Relaxed surfaces of Zr4Ru (I4/m)

Miller indices refer to the conventional cell with roughly a = 7.9 Å, c = 3.3 Å. A slab's termination, or an adsorbate's site, needn't be the most stable one. Unless it was free, the lattice is the bulk crystal's, which may come from another functional.

A (110) slab (3 Ru and 12 Zr atoms), relaxed in r2SCAN:
15
Lattice="3.3136 0 0 1.6568 5.5925 0 0 0 30.229" pbc="T T F"
Zr 3.314 0.89 7.659
Zr 1.657 3.404 8.454
Ru 3.314 5.573 9.499
Zr 3.314 2.052 10.609
Zr 1.657 4.525 11.514
Zr 1.657 1.054 13.119
Zr 3.314 3.551 14.029
Ru 0 0 15.114
Zr 1.657 2.041 16.2
Zr 3.314 4.539 17.11
Zr 3.314 1.067 18.715
Zr 1.657 3.541 19.62
Ru 1.657 0.02 20.73
Zr 3.314 2.188 21.775
Zr 1.657 4.702 22.57

A (310) slab (6 Ru and 24 Zr atoms), relaxed in r2SCAN:
30
Lattice="3.3136 0 0 1.6568 12.5051 0 0 0 27.9351" pbc="T T F"
Zr 3.314 2.806 7.66
Zr 3.313 6.916 7.686
Zr 1.654 9.618 7.739
Zr 3.315 12.43 7.977
Ru 1.656 4.837 8.094
Ru 1.657 12.442 10.148
Zr 1.656 2.225 10.182
Zr 3.313 4.873 10.186
Zr 3.313 10.158 10.196
Zr 1.655 7.519 10.29
Zr 3.314 12.45 12.461
Zr 1.657 5.306 12.72
Ru 3.313 7.516 12.724
Zr 1.657 9.755 12.794
Zr 3.313 2.545 12.866
Zr 3.313 0.249 15.141
Zr 1.657 7.459 15.069
Ru 1.657 2.488 15.211
Zr 3.314 4.698 15.215
Zr 3.313 10.059 15.475
Zr 3.315 2.485 17.646
Zr 1.658 5.131 17.749
Zr 3.314 12.351 17.739
Zr 3.315 7.779 17.753
Ru 1.657 10.067 17.787
Ru 3.314 5.168 19.841
Zr 3.312 10.079 19.958
Zr 3.316 0.386 20.196
Zr 1.658 3.088 20.249
Zr 1.657 7.198 20.275

A (100) slab (4 Ru and 16 Zr atoms), relaxed in r2SCAN with the first 8 atoms held:
20
Lattice="3.3136 0 0 0 7.9089 0 0 0 29.723" pbc="T T F"
Zr 0 4.629 11.869
Zr 1.657 2.185 12.964
Ru 0 0 13.639
Zr 1.657 5.724 14.314
Zr 0 3.28 15.409
Zr 1.657 0.675 15.824
Zr 0 6.139 16.919
Ru 1.657 3.954 17.594
Zr 0 3.514 7.754
Zr 1.657 0.895 7.862
Zr 0 6.356 9.025
Ru 1.657 4.015 9.726
Zr 0 1.685 10.349
Zr 1.657 7.225 11.457
Zr 0 1.861 18.348
Zr 1.657 7.245 19.205
Zr 0 4.684 19.856
Zr 1.657 2.075 21.046
Ru 0 7.819 21.215
Zr 1.657 6.006 22.131

A (121) slab (6 Ru and 24 Zr atoms), relaxed in r2SCAN:
30
Lattice="5.8327 0 0 1.4118 7.3476 0 0 0 27.3477" pbc="T T F"
Zr 1.011 2.588 7.553
Zr 3.966 3.799 7.612
Zr 4.344 0.614 7.802
Zr 2.737 6.689 7.792
Ru 6.245 5.15 7.887
Zr 1.968 4.511 9.945
Ru 5.827 0.005 9.992
Zr 2.431 1.44 10.046
Zr 4.779 5.833 9.971
Zr 5.276 2.755 10.135
Zr 2.913 6.656 12.341
Zr 4.382 0.604 12.383
Ru 0.955 2.065 12.453
Zr 3.341 3.525 12.556
Zr 6.221 4.828 12.614
Zr 2.435 1.354 14.733
Zr 5.316 2.657 14.791
Ru 1.869 4.117 14.895
Zr 4.274 5.578 14.965
Zr 1.322 6.874 15.007
Zr 3.381 3.427 17.213
Zr 6.225 4.742 17.302
Zr 3.877 0.349 17.377
Zr 0.856 1.671 17.402
Ru 2.829 6.177 17.356
Ru 2.412 1.032 19.461
Zr 4.312 5.568 19.546
Zr 1.498 6.841 19.556
Zr 4.691 2.383 19.735
Zr 1.813 3.594 19.795

A (130) slab (12 Ru and 48 Zr atoms), relaxed in r2SCAN:
60
Lattice="6.6272 0 0 1.6568 12.5051 0 0 0 30.0061" pbc="T T F"
Ru 1.657 12.414 7.969
Zr 6.63 3.781 8.302
Zr 3.307 3.932 8.283
Zr 6.629 6.918 8.717
Zr 3.308 6.972 8.715
Zr 3.25 10.572 8.857
Zr 6.694 10.566 8.854
Zr 1.609 1.325 9.367
Zr 5.017 1.326 9.366
Ru 1.64 5.093 9.971
Ru 4.987 5.085 9.967
Zr 4.97 8.644 10.631
Zr 1.655 8.615 10.662
Zr 1.655 11.847 11.106
Zr 4.971 11.806 11.163
Zr 3.311 3.112 11.293
Zr 6.626 3.108 11.366
Zr 3.324 6.326 11.885
Zr 6.618 6.324 11.878
Ru 3.309 9.988 12.515
Ru 6.632 9.987 12.515
Zr 1.671 1.157 13.116
Zr 4.955 1.157 13.115
Zr 1.669 4.331 13.696
Zr 4.958 4.33 13.697
Zr 1.659 8.141 13.846
Zr 4.969 8.141 13.833
Zr 1.657 11.339 14.347
Zr 4.971 11.327 14.347
Ru 3.312 2.5 15.013
Ru 6.628 2.502 14.993
Zr 3.313 6.168 15.659
Zr 6.626 6.18 15.659
Zr 3.312 9.367 16.161
Zr 6.629 9.366 16.173
Zr 1.645 0.671 16.31
Zr 4.982 0.672 16.31
Zr 1.643 3.845 16.891
Zr 4.986 3.845 16.891
Ru 1.661 7.519 17.491
Ru 4.966 7.52 17.491
Zr 1.646 11.181 18.122
Zr 4.979 11.183 18.128
Zr 3.314 1.894 18.64
Zr 6.629 1.89 18.713
Zr 6.627 5.701 18.843
Zr 3.315 5.66 18.9
Zr 3.316 8.892 19.344
Zr 6.627 8.863 19.375
Ru 3.331 12.414 20.035
Ru 6.611 12.422 20.039
Zr 1.705 3.677 20.639
Zr 4.923 3.676 20.64
Zr 1.72 6.935 21.149
Zr 4.904 6.941 21.152
Zr 1.662 10.535 21.291
Zr 4.968 10.589 21.289
Zr 6.634 1.07 21.723
Zr 3.311 1.221 21.704
Ru 3.314 5.093 22.038

A (120) slab (12 Ru and 48 Zr atoms), relaxed in r2SCAN:
60
Lattice="6.6272 0 0 0 17.6849 0 0 0 25.6109" pbc="T T F"
Zr 0 3.739 7.739
Zr 3.314 3.898 7.72
Zr 0 6.832 7.806
Zr 3.314 6.896 7.805
Ru 0 17.629 7.982
Zr 1.586 15.929 9.115
Zr 5.042 15.929 9.115
Zr 1.615 1.54 9.177
Zr 5.012 1.54 9.177
Ru 1.64 5.323 9.281
Ru 4.987 5.323 9.281
Zr 1.657 8.983 9.361
Zr 4.97 8.983 9.361
Zr 1.651 12.251 9.526
Zr 4.977 12.251 9.526
Zr 3.314 3.62 10.81
Zr 0 3.619 10.883
Ru 3.314 10.68 10.939
Zr 0 6.933 10.991
Zr 3.314 6.933 11.003
Ru 0 10.691 10.967
Zr 3.314 14.288 11.145
Zr 0 14.255 11.185
Zr 0 17.519 11.166
Zr 3.314 17.474 11.24
Zr 1.665 9.033 12.56
Zr 4.962 9.033 12.56
Zr 1.682 12.225 12.73
Zr 4.945 12.225 12.73
Ru 1.644 15.916 12.805
Ru 4.983 15.916 12.805
Zr 1.682 1.923 12.881
Zr 4.945 1.923 12.881
Zr 1.665 5.115 13.051
Zr 4.962 5.115 13.051
Zr 0 14.314 14.445
Zr 3.314 14.358 14.371
Zr 0 17.578 14.426
Zr 3.314 17.545 14.466
Ru 0 3.457 14.644
Zr 0 7.215 14.619
Zr 3.314 7.215 14.608
Ru 3.314 3.468 14.672
Zr 0 10.529 14.728
Zr 3.314 10.528 14.801
Zr 1.651 1.897 16.085
Zr 4.977 1.897 16.085
Zr 1.657 5.165 16.25
Zr 4.97 5.165 16.25
Ru 1.64 8.825 16.33
Ru 4.987 8.825 16.33
Zr 1.615 12.608 16.434
Zr 5.012 12.608 16.434
Zr 1.586 15.904 16.496
Zr 5.042 15.904 16.496
Ru 0 14.204 17.629
Zr 0 7.316 17.805
Zr 3.314 7.252 17.806
Zr 3.314 10.25 17.891
Zr 0 10.409 17.872

A (210) slab (6 Ru and 24 Zr atoms), relaxed in r2SCAN with the first 10 atoms held:
30
Lattice="3.3136 0 0 0 17.6849 0 0 0 24.8172" pbc="T T F"
Zr 0 5.679 11.037
Zr 1.657 8.355 11.151
Ru 0 10.611 11.524
Zr 1.657 12.867 11.898
Zr 0 15.543 12.012
Zr 1.657 0.373 12.805
Zr 0 3.05 12.919
Ru 1.657 5.305 13.293
Zr 0 7.561 13.666
Zr 1.657 10.238 13.78
Zr 1.657 1.334 7.704
Zr 0 16.255 7.712
Ru 0 3.367 8.33
Zr 1.657 5.499 8.307
Zr 0 8.1 8.659
Zr 1.657 10.897 9.323
Zr 0 13.578 9.424
Ru 1.657 15.894 9.736
Zr 0 0.508 10.143
Zr 1.657 3.107 10.388
Zr 0 12.809 14.429
Zr 1.657 15.408 14.674
Ru 0 0.022 15.082
Zr 1.657 2.339 15.393
Zr 0 5.02 15.494
Zr 1.657 7.817 16.158
Zr 0 10.417 16.51
Ru 1.657 12.549 16.487
Zr 0 14.582 17.114
Zr 1.657 17.347 17.106

A (100) slab (8 Ru and 32 Zr atoms), relaxed in r2SCAN:
40
Lattice="3.3136 0 0 0 15.8179 0 0 0 31.2329" pbc="T T F"
Zr 0 11.152 7.761
Zr 1.657 8.465 8.287
Zr 0 5.755 9.029
Zr 0 14.012 9.029
Ru 1.657 11.902 9.711
Ru 1.657 3.927 10.083
Zr 0 1.764 10.155
Zr 0 9.66 10.478
Zr 1.657 7.143 11.304
Zr 1.657 15.071 11.357
Zr 0 12.523 11.912
Zr 0 4.581 12.042
Zr 1.657 2.032 12.852
Zr 1.657 10.021 13.049
Ru 0 15.743 13.613
Ru 0 7.908 13.672
Zr 1.657 5.844 14.329
Zr 1.657 13.618 14.309
Zr 0 3.254 15.278
Zr 0 11.188 15.453
Zr 1.657 0.676 15.78
Zr 1.657 8.609 15.955
Zr 0 6.02 16.903
Zr 0 14.063 16.924
Ru 1.657 3.955 17.561
Ru 1.657 11.938 17.62
Zr 0 1.842 18.184
Zr 0 9.832 18.381
Zr 1.657 7.282 19.191
Zr 1.657 15.158 19.321
Zr 0 4.721 19.929
Zr 0 12.61 19.876
Zr 1.657 2.203 20.755
Ru 0 7.937 21.149
Zr 1.657 10.1 21.078
Ru 0 15.78 21.522
Zr 1.657 6.109 22.204
Zr 1.657 13.67 22.204
Zr 0 3.398 22.946
Zr 1.657 0.712 23.471
